Relaxed crystal structures

Hg5Cd2Se2I10 (Amm2), relaxed in PBE:
{"group": "Amm2", "cell": {"a": 4.481, "b": 28.321, "c": 22.429}, "sites": [["Hg", "2a", 0, 0, 0], ["Cd", "4e", 0.5, 0.1169, 0.0429], ["Hg", "4e", 0.5, 0.2004, 0.2145], ["Hg", "4e", 0.5, 0.2899, 0.3793], ["Se", "4d", 0, 0.0868, -0.0117], ["I", "4e", 0.5, 0.1055, 0.1687], ["I", "4e", 0.5, 0.1928, 0.3405], ["I", "4e", 0.5, 0.2853, 0.5056], ["I", "4d", 0, 0.2507, 0.1668], ["I", "4d", 0, 0.3391, 0.3295]]}

Cs2Hg3Te2Se2 (Iba2), relaxed in PBE:
{"group": "Iba2", "cell": {"a": 6.896, "b": 12.902, "c": 15.434}, "sites": [["Cs", "8c", 0.2221, 0.1228, 0.008], ["Hg", "4b", 0, 0.5, 0.2272], ["Hg", "8c", 0.4497, 0.3241, 0.2413], ["Se", "8c", 0.2149, 0.374, 0.1204], ["Te", "8c", 0.7721, 0.3649, 0.338]]}
